Relaxed surfaces of InHgNi6 (P-6m2)

Miller indices refer to the conventional cell with roughly a = 5.3 Å, c = 4.2 Å. A slab's termination, or an adsorbate's site, needn't be the most stable one. Unless it was free, the lattice is the bulk crystal's, which may come from another functional.

A (10-10) slab (2 Hg, 2 In and 12 Ni atoms, net moment 4.3 μB), relaxed in RPBE with the first 8 atoms held:
16
Lattice="4.2889 0 0 0 5.4205 0 0 0 22.1639" pbc="T T F"
Hg 2.144 2.71 5.764
Ni 2.144 0 6.211
Ni 0 1.258 6.743
Ni 0 4.163 6.743
Ni 2.144 1.263 8.214
Ni 2.144 4.158 8.214
Ni 0 0 8.939
In 0 2.71 9.05
Hg 2.144 0 10.612
Ni 2.144 2.71 10.734
Ni 0 1.398 11.394
Ni 0 4.023 11.394
Ni 2.144 1.452 12.923
Ni 2.144 3.968 12.923
Ni 0 2.71 13.399
In 0 0 13.81

A (10-10) slab (2 Hg, 2 In and 12 Ni atoms, net moment 4.3 μB), relaxed in RPBE with the first 8 atoms held:
16
Lattice="4.2889 0 0 0 5.4205 0 0 0 22.1639" pbc="T T F"
In 0 0 5.833
Ni 0 2.71 6.181
Ni 2.144 1.456 6.73
Ni 2.144 3.964 6.73
Ni 0 1.451 8.212
Ni 0 3.97 8.212
Ni 2.144 2.71 8.943
Hg 2.144 0 9.05
In 0 2.71 10.603
Ni 0 0 10.751
Ni 2.144 1.33 11.399
Ni 2.144 4.09 11.399
Ni 0 1.265 12.915
Ni 0 4.155 12.915
Ni 2.144 0 13.361
Hg 2.144 2.71 13.893

A (10-10) slab with O added as an adsorbate (4 Hg, 4 In, 24 Ni and 1 O atoms, net moment 8.5 μB), relaxed in RPBE with the first 16 atoms held:
33
Lattice="4.2889 5.4205 0 -4.2889 5.4205 0 0 0 22.1639" pbc="T T F"
Hg -2.144 2.71 5.764
Hg 2.144 2.71 5.764
Ni -2.144 5.421 6.211
Ni 2.144 5.421 6.211
Ni 0 1.258 6.743
Ni 0 4.163 6.743
Ni 0 6.678 6.743
Ni 0 9.583 6.743
Ni -2.144 4.158 8.214
Ni 2.144 4.158 8.214
Ni -2.144 6.683 8.214
Ni 2.144 6.683 8.214
Ni 0 0 8.939
Ni 0 5.421 8.939
In 0 2.71 9.05
In 0 8.131 9.05
Hg -2.144 5.414 10.626
Hg 2.144 5.427 10.626
Ni -2.143 2.71 10.711
Ni -2.143 8.131 10.701
Ni 0.004 1.421 11.397
Ni 0.004 4 11.397
Ni -0.001 6.829 11.375
Ni -0.001 9.432 11.375
Ni 2.123 3.961 12.904
Ni -2.166 6.88 12.904
Ni -2.159 3.984 12.973
Ni 2.13 6.857 12.973
Ni -0.096 8.131 13.405
Ni 0.024 2.71 13.5
In 0.007 5.461 13.776
In 0.007 10.8 13.776
O -1.676 2.71 14.239

A (10-10) slab with O added as an adsorbate (4 Hg, 4 In, 24 Ni and 1 O atoms, net moment 8.5 μB), relaxed in RPBE with the first 16 atoms held:
33
Lattice="4.2889 5.4205 0 -4.2889 5.4205 0 0 0 22.1639" pbc="T T F"
In 0 0 5.833
In 0 5.421 5.833
Ni 0 2.71 6.181
Ni 0 8.131 6.181
Ni -2.144 3.964 6.73
Ni 2.144 3.964 6.73
Ni -2.144 6.877 6.73
Ni 2.144 6.877 6.73
Ni 0 1.451 8.212
Ni 0 3.97 8.212
Ni 0 6.871 8.212
Ni 0 9.39 8.212
Ni -2.144 2.71 8.943
Ni 2.144 2.71 8.943
Hg -2.144 5.421 9.05
Hg 2.144 5.421 9.05
In 0 2.716 10.61
In 0 8.125 10.61
Ni -4.285 5.421 10.715
Ni -0.003 5.421 10.731
Ni -2.143 4.095 11.388
Ni 2.146 4.115 11.402
Ni -2.143 6.746 11.388
Ni 2.146 6.726 11.402
Ni -0.026 1.264 12.89
Ni -0.026 9.577 12.89
Ni -0.022 4.149 12.971
Ni -0.022 6.692 12.971
Ni -2.27 5.421 13.37
Ni 2.187 5.421 13.466
Hg -2.138 2.764 13.879
Hg -2.138 8.077 13.879
O 0.509 5.421 14.217

A (10-10) slab with CO added as an adsorbate (1 C, 4 Hg, 4 In, 24 Ni and 1 O atoms, net moment 7.7 μB), relaxed in RPBE with the first 16 atoms held:
34
Lattice="4.2889 5.4205 0 -4.2889 5.4205 0 0 0 22.1639" pbc="T T F"
Hg -2.144 2.71 5.764
Hg 2.144 2.71 5.764
Ni -2.144 5.421 6.211
Ni 2.144 5.421 6.211
Ni 0 1.258 6.743
Ni 0 4.163 6.743
Ni 0 6.678 6.743
Ni 0 9.583 6.743
Ni -2.144 4.158 8.214
Ni 2.144 4.158 8.214
Ni -2.144 6.683 8.214
Ni 2.144 6.683 8.214
Ni 0 0 8.939
Ni 0 5.421 8.939
In 0 2.71 9.05
In 0 8.131 9.05
Hg -2.145 5.404 10.627
Hg 2.144 5.437 10.627
Ni 2.139 2.71 10.694
Ni 2.143 8.131 10.716
Ni 0.003 1.415 11.384
Ni 0.003 4.005 11.384
Ni -0.005 6.828 11.382
Ni -0.005 9.434 11.382
Ni 2.113 3.956 12.89
Ni -2.176 6.885 12.89
Ni -2.164 3.963 13.006
Ni 2.125 6.878 13.006
Ni -0.083 8.131 13.412
Ni -0.03 2.71 13.481
In -0.009 5.44 13.759
In -0.009 10.821 13.759
C -1.776 2.71 14.436
O -1.905 2.71 15.632

A (10-10) slab with CO added as an adsorbate (1 C, 4 Hg, 4 In, 24 Ni and 1 O atoms, net moment 7.7 μB), relaxed in RPBE with the first 16 atoms held:
34
Lattice="4.2889 5.4205 0 -4.2889 5.4205 0 0 0 22.1639" pbc="T T F"
Hg -2.144 2.71 5.764
Hg 2.144 2.71 5.764
Ni -2.144 5.421 6.211
Ni 2.144 5.421 6.211
Ni 0 1.258 6.743
Ni 0 4.163 6.743
Ni 0 6.678 6.743
Ni 0 9.583 6.743
Ni -2.144 4.158 8.214
Ni 2.144 4.158 8.214
Ni -2.144 6.683 8.214
Ni 2.144 6.683 8.214
Ni 0 0 8.939
Ni 0 5.421 8.939
In 0 2.71 9.05
In 0 8.131 9.05
Hg -2.144 5.432 10.625
Hg 2.144 5.407 10.625
Ni -2.144 8.129 10.698
Ni 2.144 8.129 10.691
Ni -0.006 1.413 11.386
Ni -0.006 4.005 11.387
Ni 0.006 6.834 11.386
Ni 0.006 9.425 11.387
Ni -2.144 3.943 12.894
Ni 2.144 6.894 12.894
Ni 2.144 3.978 12.984
Ni -2.144 6.859 12.984
Ni 0.006 2.708 13.455
Ni -0.006 8.129 13.455
In 0 5.419 13.755
In 0 10.839 13.755
C -2.144 8.129 14.403
O -2.144 8.129 15.605

A (10-10) slab with CO added as an adsorbate (1 C, 4 Hg, 4 In, 24 Ni and 1 O atoms, net moment 8.1 μB), relaxed in RPBE with the first 16 atoms held:
34
Lattice="4.2889 5.4205 0 -4.2889 5.4205 0 0 0 22.1639" pbc="T T F"
In 0 0 5.833
In 0 5.421 5.833
Ni 0 2.71 6.181
Ni 0 8.131 6.181
Ni -2.144 3.964 6.73
Ni 2.144 3.964 6.73
Ni -2.144 6.877 6.73
Ni 2.144 6.877 6.73
Ni 0 1.451 8.212
Ni 0 3.97 8.212
Ni 0 6.871 8.212
Ni 0 9.39 8.212
Ni -2.144 2.71 8.943
Ni 2.144 2.71 8.943
Hg -2.144 5.421 9.05
Hg 2.144 5.421 9.05
In 0.001 2.683 10.61
In 0.002 8.127 10.611
Ni -0.002 5.404 10.716
Ni 0 10.824 10.733
Ni -2.142 4.094 11.388
Ni 2.145 4.081 11.387
Ni -2.142 6.719 11.395
Ni 2.146 6.731 11.395
Ni -0.036 4.145 12.881
Ni -0.035 6.653 12.882
Ni -0.025 1.229 12.995
Ni -0.025 9.568 12.993
Ni 2.042 5.398 13.374
Ni -2.173 5.399 13.451
Hg 2.137 2.714 13.852
Hg 2.137 8.083 13.853
C -3.885 5.397 14.431
O -4.051 5.395 15.618
